Relaxed crystal structures

LiVCl3 (P6322), relaxed in r2SCAN+U:
{"group": "P6_322", "cell": {"a": 6.269, "c": 5.968}, "sites": [["Li", "2c", "1/3", "2/3", 0.25], ["V", "2b", 0, 0, 0.25], ["Cl", "6g", 0.3179, 0, 0]]}

RbVCl3 (P63/mmc), relaxed in PBE+U:
{"group": "P6_3/mmc", "cell": {"a": 7.225, "c": 6.156}, "sites": [["Rb", "2d", "1/3", "2/3", 0.75], ["V", "2a", 0, 0, 0], ["Cl", "6h", 0.1589, 0.3178, 0.25]]}

LiVCl3 (P6322), relaxed in PBE+U:
{"group": "P6_322", "cell": {"a": 6.351, "c": 6.047}, "sites": [["Li", "2c", "1/3", "2/3", 0.25], ["V", "2b", 0, 0, 0.25], ["Cl", "6g", 0.3155, 0, 0]]}

VCl3 (C2/c), relaxed in r2SCAN+U:
{"group": "C2/c", "cell": {"a": 11.017, "b": 6.354, "c": 5.951, "beta": 90.9}, "sites": [["V", "4a", 0, 0, 0], ["Cl", "4e", 0, 0.2937, 0.25], ["Cl", "8f", 0.1469, 0.1473, 0.7449]]}

LiVCl3 (P-31m), relaxed in r2SCAN+U:
{"group": "P-31m", "cell": {"a": 6.266, "c": 5.975}, "sites": [["Li", "2c", "1/3", "2/3", 0], ["V", "1a", 0, 0, 0], ["V", "1b", 0, 0, 0.5], ["Cl", "6k", 0.3192, 0, 0.2438]]}

LiV2Cl5 (C2221), relaxed in r2SCAN+U:
{"group": "C222_1", "cell": {"a": 17.886, "b": 6.277, "c": 6.029}, "sites": [["Li", "4a", 0.1945, 0, 0], ["V", "4a", 0.4003, 0, 0], ["V", "4a", 0.6001, 0, 0], ["Cl", "4b", 0, 0.3307, 0.25], ["Cl", "8c", 0.1941, 0.3392, 0.2518], ["Cl", "8c", 0.4001, 0.3093, 0.2554]]}
